Relaxed structures: Pnnm RuP2(010) on I41/amd YPO4(110)

2 cells of RuP2(010) on 1 of YPO4(110), with [101] along [1-1-1]; the film is strained by +2.8% and −3.6% in the plane and +0.1% along its normal. The learned potential PET-MAD placed the film on the substrate, for up to three pairs of terminations. DFT then relaxed up to 6 Å on each side of the interface, with the rest of the substrate held and the rest of the film rigid, and the same atoms of each slab alone.

The interface (32 O, 40 P, 16 Ru and 8 Y atoms), relaxed in r2SCAN+rVV10:
96
Lattice="5.7099 0 0 -2.5345 5.1166 0 0 0 56" pbc="T T F"
O 4.504 1.251 6.862
O -1.315 3.855 6.851
P 4.443 2.556 7.655
Y 0.317 5.115 7.858
O 3.165 2.28 8.546
O 0.002 2.838 8.557
O 1.24 0.347 9.369
O 1.929 4.772 9.374
P 5.708 0.001 10.214
Y 1.588 2.558 10.185
O -0.208 1.264 11.063
O 3.384 3.852 11.059
O 2.641 1.261 11.78
O 0.535 3.855 11.781
P 2.855 0 12.637
Y -1.267 2.558 12.637
O 4.082 0.364 13.488
O -0.907 4.753 13.488
O 0.36 2.194 14.212
O 2.815 2.922 14.212
Y 0 0 15.063
P 1.588 2.558 15.063
O 1.806 1.297 15.914
O 1.369 3.82 15.914
O 4.661 1.297 16.637
O -1.486 3.82 16.637
Y 2.855 0 17.488
P -1.267 2.558 17.488
O 3.215 2.194 18.34
O -0.04 2.922 18.34
O 1.227 0.364 19.063
O 1.948 4.753 19.063
P 0 0 19.914
Y 1.588 2.558 19.914
O -0.218 1.262 20.77
O 3.396 3.851 20.763
O 2.634 1.267 21.488
O 0.545 3.854 21.498
P 2.845 0.004 22.342
Y -1.266 2.562 22.357
O 4.062 0.382 23.206
O -0.926 4.749 23.177
O 2.803 2.97 23.919
O 0.362 2.185 23.962
Y 5.693 0.006 24.729
P 1.613 2.541 24.82
O 1.925 1.247 25.587
O 1.37 3.77 25.717
P -1.61 3.88 27.116
P -0.479 1.451 27.165
Ru 1.692 0.878 27.895
Ru 0.559 3.484 27.912
P 3.892 0.528 28.612
P 2.697 3.025 28.585
P 1.087 0.506 30.008
P -0.147 3.085 30.021
Ru 4.653 0.946 30.788
Ru 3.402 3.498 30.778
P 2.503 1.396 31.518
P 1.254 3.957 31.529
P -0.344 1.388 32.977
P -1.612 3.947 32.977
Ru 1.805 0.951 33.727
Ru 0.537 3.509 33.727
P 3.957 0.52 34.473
P 2.69 3.079 34.473
P 1.098 0.525 35.926
P -0.169 3.084 35.926
Ru 4.66 0.956 36.676
Ru 3.393 3.514 36.676
P 2.508 1.387 37.423
P 1.241 3.945 37.423
P -0.344 1.388 38.876
P -1.612 3.947 38.876
Ru 1.805 0.951 39.626
Ru 0.537 3.509 39.626
P 3.957 0.52 40.372
P 2.69 3.079 40.372
P 1.098 0.525 41.825
P -0.169 3.084 41.825
Ru 4.66 0.956 42.575
Ru 3.393 3.514 42.575
P 2.508 1.387 43.322
P 1.241 3.945 43.322
P -0.339 1.401 44.779
P -1.606 3.959 44.779
Ru 1.802 0.945 45.503
Ru 0.535 3.503 45.503
P 3.948 0.516 46.27
P 2.68 3.075 46.27
P 1.078 0.508 47.71
P -0.189 3.066 47.71
Ru 4.621 0.927 48.369
Ru 3.353 3.486 48.369
P 2.452 1.42 49.19
P 1.185 3.978 49.19

The strained slab of Pnnm RuP2(010) alone (32 P and 16 Ru atoms), relaxed in r2SCAN+rVV10:
48
Lattice="5.7099 0 0 -2.5345 5.1166 0 0 0 35.84" pbc="T T F"
P -0.391 1.446 6.811
P -1.659 4.008 6.813
Ru 1.752 0.924 7.73
Ru 0.485 3.483 7.729
P 3.958 0.544 8.328
P 2.69 3.102 8.328
P 1.105 0.533 9.799
P -0.162 3.092 9.798
Ru 4.667 0.97 10.556
Ru 3.399 3.528 10.556
P 2.522 1.426 11.294
P 1.254 3.984 11.294
P -0.345 1.408 12.746
P -1.613 3.966 12.746
Ru 1.804 0.971 13.496
Ru 0.536 3.529 13.496
P 3.956 0.54 14.242
P 2.689 3.098 14.242
P 1.097 0.545 15.695
P -0.17 3.103 15.695
Ru 4.659 0.976 16.445
Ru 3.392 3.534 16.445
P 2.507 1.407 17.192
P 1.24 3.965 17.192
P -0.345 1.408 18.646
P -1.613 3.966 18.646
Ru 1.804 0.971 19.395
Ru 0.536 3.529 19.395
P 3.956 0.54 20.141
P 2.689 3.098 20.141
P 1.097 0.545 21.594
P -0.17 3.103 21.594
Ru 4.659 0.976 22.344
Ru 3.392 3.534 22.344
P 2.507 1.407 23.091
P 1.24 3.965 23.091
P -0.34 1.421 24.548
P -1.607 3.979 24.548
Ru 1.801 0.965 25.273
Ru 0.534 3.523 25.273
P 3.947 0.536 26.039
P 2.679 3.094 26.039
P 1.077 0.528 27.48
P -0.19 3.086 27.48
Ru 4.62 0.947 28.138
Ru 3.352 3.505 28.138
P 2.451 1.44 28.959
P 1.184 3.998 28.959
